Relaxed structures: F-43m CuBr(110) on P63/mmc MoS2(0001)

4 cells of CuBr(110) on 10 of MoS2(0001), with [001] along [1-100]; the film is strained by −0.2% and −2.2% in the plane and +1.7% along its normal. The learned potential PET-MAD placed the film on the substrate, for up to three pairs of terminations. DFT then relaxed up to 6 Å on each side of the interface, with the rest of the substrate held and the rest of the film rigid, and the same atoms of each slab alone.

The interface (48 Br, 48 Cu, 40 Mo and 80 S atoms), relaxed in r2SCAN+rVV10:
216
Lattice="0 5.4989 0 -15.8738 0 0 0 0 60.48" pbc="T T F"
S -14.288 0.918 6.804
S -11.113 0.918 6.804
S -7.938 0.918 6.804
S -4.763 0.918 6.804
S -1.589 0.918 6.804
S -12.7 3.667 6.804
S -9.525 3.667 6.804
S -6.351 3.667 6.804
S -3.176 3.667 6.804
S -0.001 3.667 6.804
Mo -12.701 1.833 8.36
Mo -9.527 1.833 8.36
Mo -6.352 1.833 8.36
Mo -3.177 1.833 8.36
Mo -0.002 1.833 8.36
Mo -14.289 4.583 8.36
Mo -11.114 4.583 8.36
Mo -7.939 4.583 8.36
Mo -4.764 4.583 8.36
Mo -1.59 4.583 8.36
S -14.289 0.918 9.916
S -11.114 0.918 9.916
S -7.939 0.918 9.916
S -4.764 0.918 9.916
S -1.589 0.918 9.916
S -12.701 3.668 9.916
S -9.526 3.668 9.916
S -6.352 3.668 9.916
S -3.177 3.668 9.916
S -0.002 3.668 9.916
S -12.699 1.833 12.965
S -9.524 1.833 12.965
S -6.349 1.833 12.965
S -3.175 1.833 12.965
S 0 1.833 12.965
S -14.287 4.582 12.965
S -11.112 4.582 12.965
S -7.937 4.582 12.965
S -4.762 4.582 12.965
S -1.587 4.582 12.965
Mo -14.287 0.916 14.521
Mo -11.112 0.916 14.521
Mo -7.937 0.916 14.521
Mo -4.762 0.916 14.521
Mo -1.587 0.916 14.521
Mo -12.699 3.666 14.521
Mo -9.524 3.666 14.521
Mo -6.349 3.666 14.521
Mo -3.175 3.666 14.521
Mo 0 3.666 14.521
S -12.699 1.833 16.077
S -9.524 1.833 16.077
S -6.349 1.833 16.077
S -3.175 1.833 16.077
S 0 1.833 16.077
S -14.287 4.582 16.077
S -11.112 4.582 16.077
S -7.937 4.582 16.077
S -4.762 4.582 16.077
S -1.587 4.582 16.077
S -14.287 0.916 19.167
S -11.112 0.916 19.167
S -7.937 0.916 19.167
S -4.762 0.916 19.167
S -1.587 0.916 19.167
S -12.699 3.666 19.167
S -9.524 3.666 19.167
S -6.349 3.666 19.167
S -3.175 3.666 19.167
S 0 3.666 19.167
Mo -12.699 1.833 20.722
Mo -9.524 1.833 20.722
Mo -6.349 1.833 20.722
Mo -3.175 1.833 20.722
Mo 0 1.833 20.722
Mo -14.287 4.582 20.722
Mo -11.112 4.582 20.722
Mo -7.937 4.582 20.722
Mo -4.762 4.582 20.722
Mo -1.587 4.582 20.722
S -14.287 0.916 22.278
S -11.112 0.916 22.278
S -7.937 0.916 22.278
S -4.762 0.916 22.278
S -1.587 0.916 22.278
S -12.699 3.666 22.278
S -9.524 3.666 22.278
S -6.349 3.666 22.278
S -3.175 3.666 22.278
S 0 3.666 22.278
S -9.525 1.832 25.33
S -6.356 1.821 25.349
S -3.187 1.832 25.331
S -12.705 1.87 25.321
S -0.007 1.869 25.321
S -14.293 4.606 25.341
S -11.107 4.602 25.329
S -7.935 4.584 25.324
S -4.776 4.584 25.324
S -1.605 4.602 25.329
Mo -11.126 0.941 26.878
Mo -7.951 0.904 26.898
Mo -4.762 0.904 26.899
Mo -1.586 0.941 26.878
Mo -14.293 0.956 26.875
Mo -12.691 3.697 26.888
Mo -9.517 3.67 26.874
Mo -6.356 3.663 26.886
Mo -3.195 3.67 26.875
Mo -0.021 3.697 26.888
S -12.712 1.874 28.425
S 0 1.873 28.425
S -14.293 4.619 28.45
S -7.939 4.566 28.436
S -4.773 4.566 28.436
S -9.541 1.831 28.462
S -6.357 1.815 28.47
S -3.171 1.83 28.463
S -11.072 4.606 28.455
S -1.64 4.605 28.456
Cu -10.368 0.352 30.25
Cu -2.358 0.366 30.247
Cu -14.299 5.316 30.495
Cu -6.363 1.234 30.579
Br -8.393 0.528 31.578
Br -4.335 0.527 31.579
Br -12.344 0.59 31.586
Br -0.382 0.587 31.585
Br -6.367 3.161 33.194
Br -14.303 3.227 33.275
Br -10.34 3.192 33.262
Br -2.393 3.191 33.263
Cu -12.3 4.529 33.519
Cu -8.342 4.475 33.532
Cu -4.39 4.473 33.531
Cu -0.432 4.529 33.521
Cu -6.372 1.954 35.247
Cu -14.309 1.923 35.261
Cu -10.326 1.923 35.266
Cu -2.42 1.922 35.267
Br -12.32 0.514 35.434
Br -8.342 0.496 35.416
Br -4.402 0.495 35.416
Br -0.423 0.514 35.434
Br -14.307 3.194 37.379
Br -10.339 3.194 37.379
Br -6.37 3.194 37.379
Br -2.402 3.194 37.379
Cu -12.323 4.596 37.379
Cu -8.355 4.596 37.379
Cu -4.386 4.596 37.379
Cu -0.418 4.596 37.379
Br -12.323 0.444 39.4
Br -8.355 0.444 39.4
Br -4.386 0.444 39.4
Br -0.418 0.444 39.4
Cu -14.307 1.846 39.401
Cu -10.339 1.846 39.401
Cu -6.37 1.846 39.401
Cu -2.402 1.846 39.401
Br -14.307 3.194 41.422
Br -10.339 3.194 41.422
Br -6.37 3.194 41.422
Br -2.402 3.194 41.422
Cu -12.323 4.596 41.422
Cu -8.355 4.596 41.422
Cu -4.386 4.596 41.422
Cu -0.418 4.596 41.422
Br -12.323 0.444 43.443
Br -8.355 0.444 43.443
Br -4.386 0.444 43.443
Br -0.418 0.444 43.443
Cu -14.307 1.846 43.443
Cu -10.339 1.846 43.443
Cu -6.37 1.846 43.443
Cu -2.402 1.846 43.443
Br -14.307 3.194 45.464
Br -10.339 3.194 45.464
Br -6.37 3.194 45.464
Br -2.402 3.194 45.464
Cu -12.323 4.596 45.465
Cu -8.355 4.596 45.465
Cu -4.386 4.596 45.465
Cu -0.418 4.596 45.465
Br -12.323 0.444 47.486
Br -8.355 0.444 47.486
Br -4.386 0.444 47.486
Br -0.418 0.444 47.486
Cu -14.307 1.846 47.486
Cu -10.339 1.846 47.486
Cu -6.37 1.846 47.486
Cu -2.402 1.846 47.486
Br -14.303 3.384 49.339
Br -10.335 3.384 49.339
Br -6.367 3.384 49.339
Br -2.398 3.384 49.339
Cu -12.32 4.715 49.79
Cu -8.351 4.715 49.79
Cu -4.383 4.715 49.79
Cu -0.414 4.715 49.79
Br -12.312 0.889 51.467
Br -8.344 0.889 51.467
Br -4.375 0.889 51.467
Br -0.407 0.889 51.467
Cu -14.296 2.502 51.578
Cu -10.327 2.502 51.578
Cu -6.359 2.502 51.578
Cu -2.39 2.502 51.578
Cu -12.306 4.122 52.386
Cu -8.337 4.122 52.386
Cu -4.369 4.122 52.386
Cu -0.4 4.122 52.386
Br -14.292 3.588 53.666
Br -10.323 3.588 53.666
Br -6.355 3.588 53.666
Br -2.386 3.588 53.666

The strained slab of F-43m CuBr(110) alone (48 Br and 48 Cu atoms), relaxed in r2SCAN+rVV10:
96
Lattice="0 5.4989 0 -15.8738 0 0 0 0 35.84" pbc="T T F"
Br -8.359 0.829 6.686
Br -4.389 0.837 6.682
Br -0.425 0.825 6.68
Br -12.32 0.852 6.695
Cu -14.32 1.385 7.957
Cu -10.331 1.389 7.976
Cu -6.372 1.387 7.96
Cu -2.402 1.38 7.967
Cu -12.334 5.269 8.78
Cu -8.363 5.274 8.786
Cu -4.402 5.279 8.782
Cu -0.431 5.272 8.782
Br -14.316 3.64 8.893
Br -10.346 3.642 8.901
Br -6.378 3.641 8.895
Br -2.41 3.639 8.895
Cu -2.405 1.95 10.556
Cu -14.309 1.961 10.56
Cu -10.345 1.961 10.569
Cu -6.375 1.958 10.559
Br -12.331 0.632 11.019
Br -8.361 0.636 11.023
Br -4.394 0.634 11.021
Br -0.421 0.633 11.02
Br -14.317 3.188 12.873
Br -10.349 3.188 12.873
Br -6.38 3.188 12.873
Br -2.412 3.188 12.873
Cu -12.333 4.59 12.873
Cu -8.365 4.59 12.873
Cu -4.396 4.59 12.873
Cu -0.428 4.59 12.873
Br -12.333 0.439 14.894
Br -8.365 0.439 14.894
Br -4.396 0.439 14.894
Br -0.428 0.439 14.894
Cu -14.317 1.841 14.894
Cu -10.349 1.841 14.894
Cu -6.38 1.841 14.894
Cu -2.412 1.841 14.894
Br -14.317 3.188 16.916
Br -10.349 3.188 16.916
Br -6.38 3.188 16.916
Br -2.412 3.188 16.916
Cu -12.333 4.59 16.916
Cu -8.365 4.59 16.916
Cu -4.396 4.59 16.916
Cu -0.428 4.59 16.916
Br -12.333 0.439 18.937
Br -8.365 0.439 18.937
Br -4.396 0.439 18.937
Br -0.428 0.439 18.937
Cu -14.317 1.841 18.937
Cu -10.349 1.841 18.937
Cu -6.38 1.841 18.937
Cu -2.412 1.841 18.937
Br -14.317 3.188 20.958
Br -10.349 3.188 20.958
Br -6.38 3.188 20.958
Br -2.412 3.188 20.958
Cu -12.333 4.59 20.959
Cu -8.365 4.59 20.959
Cu -4.396 4.59 20.959
Cu -0.428 4.59 20.959
Br -12.333 0.439 22.98
Br -8.365 0.439 22.98
Br -4.396 0.439 22.98
Br -0.428 0.439 22.98
Cu -14.317 1.841 22.98
Cu -10.349 1.841 22.98
Cu -6.38 1.841 22.98
Cu -2.412 1.841 22.98
Br -14.313 3.378 24.833
Br -10.345 3.378 24.833
Br -6.377 3.378 24.833
Br -2.408 3.378 24.833
Cu -12.33 4.71 25.284
Cu -8.361 4.71 25.284
Cu -4.393 4.71 25.284
Cu -0.424 4.71 25.284
Br -12.322 0.884 26.961
Br -8.354 0.884 26.961
Br -4.385 0.884 26.961
Br -0.417 0.884 26.961
Cu -14.306 2.496 27.072
Cu -10.337 2.496 27.072
Cu -6.369 2.496 27.072
Cu -2.4 2.496 27.072
Cu -12.316 4.117 27.879
Cu -8.347 4.117 27.879
Cu -4.379 4.117 27.879
Cu -0.41 4.117 27.879
Br -14.302 3.583 29.16
Br -10.333 3.583 29.16
Br -6.365 3.583 29.16
Br -2.396 3.583 29.16
